Relaxed surfaces of RuAs2 (Pnnm)

Miller indices refer to the conventional cell with roughly a = 5.4 Å, b = 6.2 Å, c = 3.0 Å. A slab's termination, or an adsorbate's site, needn't be the most stable one. Unless it was free, the lattice is the bulk crystal's, which may come from another functional.

A (101) slab (20 As and 10 Ru atoms), relaxed in r2SCAN:
30
Lattice="6.2086 0 0 0 6.2022 0 0 0 25.8255" pbc="T T F"
As 4.006 3.959 7.314
As 0.902 5.345 7.314
Ru 1.765 3.177 7.755
Ru 4.869 6.127 7.755
As 2.601 0.849 7.983
As 5.705 2.252 7.983
As 2.507 3.936 9.869
As 5.611 5.368 9.869
Ru 3.301 0.015 10.288
Ru 0.197 3.086 10.288
As 1.036 0.833 10.727
As 4.14 2.268 10.727
As 1.038 3.922 12.468
As 4.142 5.382 12.468
Ru 1.858 0 12.913
Ru 4.962 3.101 12.913
As 5.782 0.821 13.358
As 2.678 2.281 13.358
As 5.784 3.934 15.099
As 2.68 5.369 15.099
Ru 3.518 3.116 15.538
Ru 0.414 6.187 15.538
As 4.313 0.835 15.956
As 1.209 2.267 15.956
As 4.219 3.95 17.842
As 1.115 5.353 17.842
Ru 5.055 0.075 18.07
Ru 1.951 3.026 18.07
As 2.814 0.858 18.511
As 5.918 2.244 18.511

A (110) slab (16 As and 8 Ru atoms), relaxed in r2SCAN:
24
Lattice="3.0007 0 0 0 8.2468 0 0 0 30.4637" pbc="T T F"
As 0 6.074 7.738
As 1.5 1.758 8.335
Ru 0 3.605 9.112
Ru 1.5 7.631 9.08
As 1.5 5.32 10.025
As 0 8.222 10.948
As 0 2.463 11.269
As 1.5 5.359 12.484
Ru 1.5 3.037 13.179
Ru 0 7.162 13.191
As 1.5 0.718 13.986
As 0 3.588 15.065
As 0 6.077 15.399
As 1.5 0.7 16.478
Ru 0 2.503 17.272
Ru 1.5 6.628 17.284
As 1.5 4.306 17.98
As 0 7.201 19.195
As 0 1.443 19.516
As 1.5 4.345 20.439
Ru 1.5 2.034 21.384
Ru 0 6.06 21.351
As 1.5 7.907 22.128
As 0 3.59 22.726

A (010) slab (12 As and 6 Ru atoms), relaxed in r2SCAN:
18
Lattice="3.0007 0 0 0 5.4353 0 0 0 31.5783" pbc="T T F"
As 1.5 1.773 7.167
Ru 0 0.061 8.17
As 1.5 3.633 8.841
As 0 0.927 10.321
Ru 1.5 2.712 11.145
As 0 4.483 11.967
As 1.5 1.789 13.42
Ru 0 0 14.235
As 1.5 3.646 15.069
As 0 0.928 16.51
Ru 1.5 2.718 17.343
As 0 4.506 18.158
As 1.5 1.765 19.611
Ru 0 5.429 20.433
As 1.5 3.645 21.257
As 0 0.915 22.737
Ru 1.5 2.778 23.408
As 0 4.491 24.412

A (001) slab (40 As and 20 Ru atoms), relaxed in r2SCAN:
60
Lattice="6.2022 0 0 0 10.8707 0 0 0 29.4236" pbc="T T F"
As 2.244 4.539 7.244
As 3.958 6.332 7.244
Ru 0 5.435 7.282
As 5.373 3.676 8.625
As 0.83 7.195 8.625
As 0.9 1.835 8.832
Ru 3.036 2.842 8.811
Ru 3.166 8.029 8.811
As 5.302 9.036 8.832
As 3.912 0.948 10.099
As 2.29 9.922 10.099
Ru 0 0 10.166
As 2.263 4.523 10.27
Ru 0 5.435 10.25
As 3.939 6.348 10.27
As 0.857 1.781 11.714
Ru 3.122 2.7 11.729
As 5.39 3.637 11.714
As 0.812 7.234 11.714
Ru 3.08 8.17 11.729
As 5.345 9.089 11.714
Ru 0 0 13.186
As 3.928 0.923 13.193
As 2.28 4.503 13.222
Ru 0 5.435 13.224
As 3.922 6.368 13.222
As 2.274 9.948 13.193
As 0.829 1.787 14.718
Ru 3.101 2.718 14.712
As 5.373 3.648 14.706
As 0.829 7.222 14.706
Ru 3.101 8.153 14.712
As 5.373 9.084 14.718
Ru 0 0 16.2
As 3.922 0.932 16.202
As 2.274 4.512 16.23
Ru 0 5.435 16.238
As 3.928 6.359 16.23
As 2.28 9.938 16.202
As 0.812 1.799 17.709
Ru 3.08 2.735 17.695
As 5.345 3.654 17.71
As 0.857 7.217 17.71
Ru 3.122 8.136 17.695
As 5.39 9.072 17.709
Ru 0 0 19.173
As 3.939 0.913 19.154
As 2.263 9.958 19.154
As 2.29 4.487 19.325
Ru 0 5.435 19.257
As 3.912 6.384 19.325
Ru 3.166 2.593 20.613
As 5.302 3.6 20.591
As 0.9 7.271 20.591
Ru 3.036 8.277 20.613
As 0.83 1.76 20.798
As 5.373 9.111 20.798
Ru 0 0 22.141
As 3.958 0.897 22.179
As 2.244 9.974 22.179
